Relaxed structures from a DFT study of Si at the Σ9 (221)[1-10] symmetric tilt grain boundary in bcc Mo

They can include metastable forms and reference structures, such as a clean host or a free molecule. Learned potentials proposed many of the starting structures, and made any amorphous part.

A periodic cell (Mo143Si), relaxed in r2SCAN with the first 21 atoms held:
144
Lattice="6.6838 6.6838 0 -6.6838 6.6838 0 0 0 25.7116" pbc="T T T"
Mo -2.228 5.874 0.525
Mo 2.228 5.874 0.525
Mo 0 12.558 0.525
Mo 0 4.36 0.55
Mo -2.228 11.044 0.55
Mo 2.228 11.044 0.55
Mo -2.228 2.847 0.97
Mo 2.228 2.847 0.97
Mo 0 9.531 0.97
Mo 0 1.44 1.784
Mo -2.228 8.124 1.784
Mo 2.228 8.124 1.784
Mo -2.228 5.255 23.908
Mo 2.228 5.255 23.908
Mo 0 11.939 23.908
Mo -4.456 6.87 24.622
Mo 0 6.87 24.622
Mo 4.456 6.87 24.622
Mo 0 1.664 24.924
Mo -2.228 8.348 24.924
Mo 2.228 8.348 24.924
Mo -4.455 6.612 2.277
Mo 0 6.613 2.276
Mo 4.456 6.613 2.275
Mo -2.227 5.048 2.837
Mo 2.228 5.049 2.838
Mo -0.001 11.732 2.837
Mo 0.001 3.601 3.249
Mo -2.228 10.285 3.248
Mo 2.228 10.285 3.248
Mo -4.456 8.804 3.803
Mo -0.001 8.804 3.804
Mo 4.458 8.803 3.803
Mo 0 0.65 4.364
Mo -2.229 7.334 4.364
Mo 2.227 7.334 4.363
Mo -4.456 5.833 4.871
Mo 0 5.832 4.875
Mo 4.456 5.832 4.875
Mo -2.228 4.341 5.389
Mo 2.228 4.342 5.389
Mo -0.001 11.026 5.389
Mo 0.003 2.858 5.917
Mo -2.23 9.542 5.917
Mo 2.228 9.539 5.914
Mo -4.456 8.06 6.438
Mo -0.002 8.058 6.437
Mo 4.457 8.058 6.436
Mo -2.229 6.569 6.973
Mo 2.228 6.566 6.974
Mo 0.001 13.253 6.972
Mo -4.455 5.084 7.501
Mo 0.003 5.084 7.498
Mo 4.455 5.085 7.498
Mo -2.222 3.591 8.003
Mo 2.228 3.596 8.018
Mo -0.006 10.275 8.003
Mo 0.001 2.117 8.533
Mo -2.23 8.802 8.534
Mo 2.228 8.799 8.518
Mo -4.456 7.313 9.069
Mo -0.005 7.302 9.072
Mo 4.462 7.302 9.073
Mo -2.223 5.823 9.588
Mo 2.228 5.834 9.597
Mo -0.005 12.506 9.589
Mo 2.229 11.033 10.091
Mo -0.012 4.356 10.165
Mo -2.217 11.04 10.165
Mo -2.238 2.863 10.625
Mo 2.227 2.88 10.64
Mo 0.009 9.547 10.624
Mo 2.228 8.108 11.035
Mo -0.005 1.455 11.057
Mo -2.221 8.138 11.057
Mo -4.455 6.55 11.681
Mo -0.019 6.501 11.761
Mo 4.476 6.501 11.762
Mo -2.279 5.012 12.077
Mo 2.229 5.048 12.077
Mo 0.051 11.697 12.075
Mo 0.013 0.789 13.371
Mo -2.239 2.32 13.409
Mo 2.228 2.309 13.407
Mo -2.241 7.471 13.371
Mo 2.227 7.547 13.382
Mo 0.008 9.002 13.408
Mo 0.003 3.816 13.839
Mo -2.233 10.501 13.842
Si 2.227 10.465 14.096
Mo 2.227 5.232 14.628
Mo -2.227 5.215 14.678
Mo -0.002 11.901 14.675
Mo -4.456 6.715 15.123
Mo -0.007 6.731 15.12
Mo 4.463 6.732 15.12
Mo 0.007 1.615 15.686
Mo -2.236 8.299 15.686
Mo 2.228 8.284 15.734
Mo -2.236 3.054 16.125
Mo 2.227 3.059 16.109
Mo 0.008 9.738 16.124
Mo -4.457 4.542 16.695
Mo 0.009 4.546 16.659
Mo 4.447 4.546 16.659
Mo -2.221 6.016 17.23
Mo 2.227 6.017 17.21
Mo -0.01 12.7 17.229
Mo -4.456 7.516 17.727
Mo -0.009 7.515 17.736
Mo 4.464 7.515 17.736
Mo -0.006 2.328 18.242
Mo -2.225 9.012 18.242
Mo 2.227 9.004 18.274
Mo -2.223 3.813 18.787
Mo 2.228 3.807 18.779
Mo -0.005 10.497 18.787
Mo -4.457 5.298 19.305
Mo 0.005 5.297 19.295
Mo 4.449 5.297 19.295
Mo 0.002 0.107 19.836
Mo -2.231 6.79 19.835
Mo 2.227 6.785 19.836
Mo -4.456 8.276 20.353
Mo -0.003 8.272 20.36
Mo 4.459 8.272 20.36
Mo -0.001 3.084 20.875
Mo -2.228 9.767 20.875
Mo 2.227 9.769 20.878
Mo -2.228 4.562 21.388
Mo 2.227 4.559 21.391
Mo -0.002 11.245 21.389
Mo -4.457 6.063 21.942
Mo -0.001 6.062 21.939
Mo 4.455 6.062 21.938
Mo 0 0.857 22.447
Mo -2.231 7.541 22.447
Mo 2.227 7.54 22.448
Mo -2.229 2.338 23.015
Mo 2.228 2.34 23.014
Mo 0 9.022 23.016
Mo -0.002 3.824 23.497
Mo -2.229 10.509 23.496
Mo 2.228 10.509 23.495

A slab (Mo143Si), relaxed in r2SCAN with the first 21 atoms held:
144
Lattice="6.6838 6.6838 0 -6.6838 6.6838 0 0 0 37.46" pbc="T T F"
Mo -2.228 5.254 17.166
Mo 2.228 5.254 17.166
Mo 0 11.938 17.166
Mo -4.456 6.879 17.912
Mo 0 6.879 17.912
Mo 4.456 6.879 17.912
Mo 0 1.674 18.195
Mo -2.228 8.359 18.195
Mo 2.228 8.358 18.195
Mo 0 4.345 19.529
Mo -2.228 5.859 19.489
Mo 2.228 5.86 19.489
Mo -2.228 11.029 19.529
Mo 2.228 11.029 19.529
Mo 0 12.543 19.489
Mo -2.228 2.831 19.951
Mo 2.228 2.831 19.951
Mo 0 9.515 19.951
Mo 0 1.417 20.765
Mo -2.228 8.102 20.765
Mo 2.228 8.101 20.765
Mo 0.026 0.925 6.503
Mo -2.253 7.608 6.503
Si 2.228 7.672 6.575
Mo 2.228 2.339 6.96
Mo -2.172 2.352 6.966
Mo -0.055 9.036 6.966
Mo 0 3.872 7.423
Mo 2.228 10.477 7.409
Mo -2.227 10.555 7.423
Mo 2.228 5.321 7.838
Mo -2.222 5.324 7.855
Mo -0.005 12.008 7.855
Mo -4.456 6.756 8.298
Mo 0.044 6.803 8.265
Mo 4.413 6.803 8.265
Mo 0.003 1.586 8.876
Mo -2.23 8.269 8.876
Mo 2.228 8.309 8.996
Mo -2.216 3.07 9.414
Mo 2.228 3.051 9.415
Mo -0.012 9.754 9.414
Mo -4.456 4.557 9.908
Mo -0.002 4.557 9.911
Mo 4.458 4.557 9.911
Mo -2.215 6.045 10.435
Mo -0.012 12.729 10.435
Mo 2.228 6.04 10.456
Mo -4.456 7.527 10.978
Mo -0.004 7.533 10.975
Mo 4.46 7.533 10.975
Mo 0.003 2.344 11.537
Mo -2.231 9.028 11.537
Mo 2.228 9.03 11.539
Mo 2.228 3.833 12.044
Mo -2.229 3.832 12.055
Mo 0.001 10.515 12.055
Mo -4.456 5.32 12.553
Mo 0 5.324 12.562
Mo 4.456 5.324 12.562
Mo -0.001 0.122 13.101
Mo -2.227 6.806 13.101
Mo 2.228 6.803 13.097
Mo -4.456 8.282 13.627
Mo 0 8.285 13.626
Mo 4.456 8.285 13.626
Mo 0.001 3.093 14.13
Mo -2.229 9.777 14.13
Mo 2.228 9.779 14.142
Mo -2.228 4.568 14.646
Mo 2.228 4.566 14.646
Mo 0.001 11.251 14.646
Mo -4.456 6.063 15.196
Mo 0.002 6.06 15.199
Mo 4.454 6.06 15.199
Mo 0 0.856 15.71
Mo -2.227 7.54 15.71
Mo 2.228 7.543 15.713
Mo -2.224 2.339 16.273
Mo 2.228 2.338 16.266
Mo -0.003 9.023 16.273
Mo 0 3.827 16.748
Mo -2.228 10.511 16.747
Mo 2.228 10.512 16.747
Mo -4.456 6.591 21.269
Mo 0 6.59 21.269
Mo 4.456 6.59 21.269
Mo -2.228 5.026 21.813
Mo 2.228 5.025 21.812
Mo 0 11.71 21.813
Mo 0 3.574 22.231
Mo -2.228 10.258 22.231
Mo 2.228 10.258 22.23
Mo -4.456 8.778 22.796
Mo 0 8.778 22.796
Mo 4.456 8.778 22.796
Mo 0 0.629 23.349
Mo -2.228 7.313 23.349
Mo 2.228 7.313 23.349
Mo -4.456 5.811 23.847
Mo 0 5.811 23.847
Mo 4.455 5.811 23.847
Mo -2.228 4.325 24.362
Mo 2.228 4.325 24.363
Mo 0 11.009 24.363
Mo 0 2.848 24.899
Mo -2.228 9.532 24.899
Mo 2.228 9.533 24.899
Mo -4.456 8.042 25.413
Mo 0 8.042 25.413
Mo 4.456 8.042 25.413
Mo -2.228 6.55 25.931
Mo 2.228 6.55 25.931
Mo 0 13.233 25.931
Mo -4.456 5.061 26.486
Mo 0 5.061 26.486
Mo 4.456 5.061 26.486
Mo -2.228 3.57 27.018
Mo 2.228 3.57 27.018
Mo 0 10.254 27.018
Mo 0 2.082 27.55
Mo -2.228 8.766 27.55
Mo 2.228 8.765 27.55
Mo -4.456 7.271 28.06
Mo 0 7.271 28.061
Mo 4.455 7.271 28.061
Mo -2.228 5.795 28.596
Mo 2.228 5.795 28.596
Mo 0 12.479 28.596
Mo 0 4.314 29.167
Mo -2.228 10.998 29.167
Mo 2.228 10.998 29.167
Mo -2.228 2.856 29.606
Mo 2.228 2.856 29.606
Mo 0 9.54 29.606
Mo 0 1.389 30.041
Mo -2.228 8.073 30.041
Mo 2.228 8.073 30.041
Mo -4.456 6.562 30.512
Mo 0 6.562 30.512
Mo 4.455 6.562 30.512
Mo -2.229 5.135 30.968
Mo 2.228 5.135 30.968
Mo 0 11.819 30.968

A slab (Mo143Si), relaxed in r2SCAN with the first 21 atoms held:
144
Lattice="6.6838 6.6838 0 -6.6838 6.6838 0 0 0 37.46" pbc="T T F"
Mo -2.228 5.254 17.166
Mo 2.228 5.254 17.166
Mo 0 11.938 17.166
Mo -4.456 6.879 17.912
Mo 0 6.879 17.912
Mo 4.456 6.879 17.912
Mo 0 1.674 18.195
Mo -2.228 8.359 18.195
Mo 2.228 8.358 18.195
Mo 0 4.345 19.529
Mo -2.228 5.859 19.489
Mo 2.228 5.86 19.489
Mo -2.228 11.029 19.529
Mo 2.228 11.029 19.529
Mo 0 12.543 19.489
Mo -2.228 2.831 19.951
Mo 2.228 2.831 19.951
Mo 0 9.515 19.951
Mo 0 1.417 20.765
Mo -2.228 8.102 20.765
Mo 2.228 8.101 20.765
Mo 0 0.931 6.495
Mo -2.228 7.614 6.495
Mo 2.228 7.614 6.495
Mo -2.228 2.352 6.953
Mo 2.228 2.351 6.953
Mo 0 9.035 6.953
Mo 0 3.866 7.425
Mo -2.228 10.55 7.425
Mo 2.228 10.55 7.425
Mo -2.228 5.332 7.86
Mo 2.228 5.332 7.86
Mo 0 12.016 7.86
Mo -4.456 6.793 8.3
Mo 0 6.793 8.3
Mo 4.456 6.793 8.3
Mo 0 1.589 8.87
Mo -2.228 8.273 8.87
Mo 2.228 8.273 8.87
Mo -2.228 3.067 9.408
Mo 2.228 3.067 9.408
Mo 0 9.751 9.408
Mo -4.456 4.558 9.912
Mo 0 4.558 9.912
Mo 4.456 4.558 9.912
Mo -2.228 6.051 10.451
Mo 2.228 6.051 10.451
Mo 0 12.734 10.451
Mo -4.456 7.54 10.979
Mo 0 7.54 10.979
Mo 4.456 7.54 10.979
Mo 0 2.345 11.539
Mo -2.228 9.029 11.539
Mo 2.228 9.029 11.539
Mo -2.228 3.834 12.052
Mo 2.228 3.834 12.052
Mo 0 10.518 12.052
Mo -4.456 5.327 12.561
Mo 0 5.326 12.561
Mo 4.456 5.326 12.561
Mo 0 0.124 13.1
Mo -2.228 6.807 13.1
Mo 2.228 6.807 13.1
Mo -4.456 8.285 13.628
Mo 0 8.284 13.628
Mo 4.456 8.284 13.628
Mo 0 3.094 14.13
Mo -2.228 9.778 14.13
Mo 2.228 9.778 14.13
Mo -2.228 4.568 14.646
Mo 2.228 4.568 14.646
Mo 0 11.252 14.646
Mo -4.456 6.06 15.198
Mo 0 6.059 15.197
Mo 4.456 6.059 15.197
Mo 0 0.857 15.712
Mo -2.228 7.541 15.712
Mo 2.228 7.542 15.713
Mo -2.228 2.338 16.265
Mo 2.228 2.338 16.267
Mo 0 9.022 16.265
Mo 0 3.828 16.75
Mo -2.228 10.512 16.75
Mo 2.228 10.511 16.751
Mo -4.456 6.587 21.271
Mo -0.001 6.592 21.272
Mo 4.457 6.592 21.272
Mo -2.23 5.023 21.81
Mo 2.228 5.029 21.81
Mo 0.001 11.707 21.811
Mo 0 3.575 22.233
Mo -2.228 10.259 22.234
Mo 2.228 10.256 22.233
Mo -4.456 8.784 22.782
Mo -0.001 8.777 22.796
Mo 4.456 8.777 22.796
Mo 0 0.631 23.355
Mo -2.228 7.315 23.355
Mo 2.228 7.313 23.353
Mo -4.456 5.812 23.847
Mo 0.001 5.808 23.844
Mo 4.454 5.808 23.844
Mo -2.226 4.321 24.364
Mo 2.228 4.327 24.368
Mo -0.003 11.005 24.364
Mo 0.001 2.847 24.9
Mo -2.23 9.531 24.9
Mo 2.228 9.528 24.905
Mo -4.456 8.044 25.41
Mo 0.006 8.043 25.421
Mo 4.449 8.043 25.421
Mo -2.219 6.548 25.918
Mo 2.227 6.54 25.936
Mo -0.01 13.232 25.918
Mo -4.456 5.056 26.465
Mo -0.009 5.059 26.499
Mo 4.464 5.059 26.499
Mo -2.23 3.564 27.023
Mo 2.227 3.569 27.029
Mo 0.001 10.248 27.023
Mo -0.01 2.084 27.546
Mo -2.219 8.768 27.546
Mo 2.227 8.763 27.561
Mo -4.457 7.289 27.965
Mo 0.006 7.268 28.071
Mo 4.449 7.268 28.071
Mo -2.268 5.809 28.585
Mo 2.227 5.774 28.602
Mo 0.038 12.493 28.585
Mo -0.019 4.295 29.186
Mo -2.211 10.979 29.186
Mo 2.227 10.996 29.161
Mo 2.227 2.811 29.604
Mo -2.24 2.858 29.629
Mo 0.011 9.542 29.629
Mo 0.005 1.355 30.015
Mo -2.235 8.039 30.015
Mo 2.227 8.079 30.068
Mo 0.008 6.536 30.513
Mo 4.446 6.536 30.513
Si -4.456 6.633 30.499
Mo -2.265 5.185 30.937
Mo 0.035 11.868 30.937
Mo 2.227 5.124 30.97

A slab (Mo143Si), relaxed in r2SCAN with the first 21 atoms held:
144
Lattice="6.6838 6.6838 0 -6.6838 6.6838 0 0 0 37.46" pbc="T T F"
Mo -2.228 5.254 17.166
Mo 2.228 5.254 17.166
Mo 0 11.938 17.166
Mo -4.456 6.879 17.912
Mo 0 6.879 17.912
Mo 4.456 6.879 17.912
Mo 0 1.674 18.195
Mo -2.228 8.359 18.195
Mo 2.228 8.358 18.195
Mo 0 4.345 19.529
Mo -2.228 5.859 19.489
Mo 2.228 5.86 19.489
Mo -2.228 11.029 19.529
Mo 2.228 11.029 19.529
Mo 0 12.543 19.489
Mo -2.228 2.831 19.951
Mo 2.228 2.831 19.951
Mo 0 9.515 19.951
Mo 0 1.417 20.765
Mo -2.228 8.102 20.765
Mo 2.228 8.101 20.765
Mo 0 0.929 6.494
Mo -2.228 7.613 6.494
Mo 2.228 7.613 6.494
Mo -2.228 2.35 6.952
Mo 2.228 2.35 6.952
Mo 0 9.034 6.952
Mo 0 3.864 7.424
Mo -2.228 10.548 7.424
Mo 2.228 10.548 7.424
Mo -2.228 5.33 7.859
Mo 2.228 5.33 7.858
Mo 0 12.014 7.859
Mo -4.456 6.792 8.299
Mo 0 6.792 8.299
Mo 4.456 6.792 8.299
Mo 0 1.588 8.868
Mo -2.228 8.272 8.868
Mo 2.228 8.272 8.868
Mo -2.228 3.066 9.406
Mo 2.228 3.066 9.406
Mo 0 9.749 9.406
Mo -4.456 4.556 9.911
Mo 0 4.556 9.911
Mo 4.456 4.556 9.911
Mo 2.228 6.049 10.45
Mo -2.228 6.049 10.45
Mo 0 12.733 10.45
Mo -4.456 7.539 10.977
Mo 0 7.539 10.977
Mo 4.456 7.539 10.977
Mo 0 2.344 11.538
Mo -2.228 9.028 11.538
Mo 2.228 9.028 11.538
Mo -2.228 3.833 12.051
Mo 2.228 3.833 12.051
Mo 0 10.517 12.051
Mo -4.456 5.326 12.559
Mo 0 5.326 12.559
Mo 4.456 5.326 12.559
Mo 0 0.123 13.098
Mo -2.228 6.807 13.098
Mo 2.228 6.807 13.098
Mo -4.456 8.284 13.627
Mo 0 8.284 13.627
Mo 4.456 8.284 13.627
Mo 0 3.094 14.129
Mo -2.228 9.778 14.129
Mo 2.228 9.778 14.129
Mo -2.228 4.568 14.644
Mo 2.228 4.568 14.645
Mo 0 11.252 14.644
Mo -4.456 6.059 15.197
Mo 0 6.059 15.197
Mo 4.456 6.059 15.197
Mo 0 0.858 15.712
Mo -2.228 7.542 15.712
Mo 2.228 7.542 15.712
Mo -2.227 2.338 16.264
Mo 2.228 2.338 16.264
Mo 0 9.022 16.264
Mo 0 3.827 16.748
Mo -2.228 10.511 16.748
Mo 2.228 10.512 16.747
Mo -4.456 6.596 21.266
Mo 0 6.592 21.264
Mo 4.456 6.592 21.264
Mo -2.229 5.028 21.815
Mo 2.228 5.025 21.814
Mo 0.002 11.712 21.815
Mo 0.001 3.575 22.231
Mo -2.229 10.259 22.231
Mo 2.228 10.263 22.223
Mo -4.456 8.777 22.798
Mo 0.001 8.78 22.799
Mo 4.455 8.78 22.799
Mo -0.001 0.628 23.347
Mo -2.227 7.312 23.347
Mo 2.228 7.315 23.345
Mo -0.003 5.809 23.844
Mo 4.46 5.809 23.844
Mo -4.456 5.809 23.852
Mo -2.231 4.325 24.362
Mo 2.228 4.325 24.365
Mo 0.003 11.008 24.362
Mo 0.006 2.847 24.904
Mo -2.233 9.531 24.904
Mo 2.228 9.53 24.906
Mo -4.456 8.035 25.414
Mo -0.005 8.043 25.406
Mo 4.461 8.043 25.406
Mo 2.228 6.546 25.909
Mo -2.221 6.55 25.943
Mo -0.006 13.234 25.943
Mo -4.456 5.059 26.487
Mo -0.005 5.059 26.486
Mo 4.461 5.059 26.486
Mo -2.22 3.567 27.025
Mo 2.228 3.57 27.027
Mo -0.008 10.25 27.025
Mo 2.228 8.77 27.496
Mo 0.008 2.087 27.555
Mo -2.236 8.771 27.555
Mo -4.456 7.258 28.059
Mo 0.018 7.286 28.051
Mo 4.438 7.286 28.051
Mo -2.24 5.786 28.601
Mo 2.228 5.823 28.552
Mo 0.012 12.47 28.601
Mo 0.005 4.319 29.168
Mo 2.228 10.933 29.156
Mo -2.233 11.003 29.168
Mo -2.22 2.845 29.618
Mo 2.228 2.874 29.631
Mo -0.008 9.528 29.618
Mo 0.02 1.4 30.038
Mo -2.248 8.084 30.038
Si 2.228 8.074 30.082
Mo -4.456 6.553 30.519
Mo -0.013 6.592 30.468
Mo 4.47 6.592 30.468
Mo 2.228 5.338 30.928
Mo -2.249 5.137 30.968
Mo 0.022 11.821 30.968
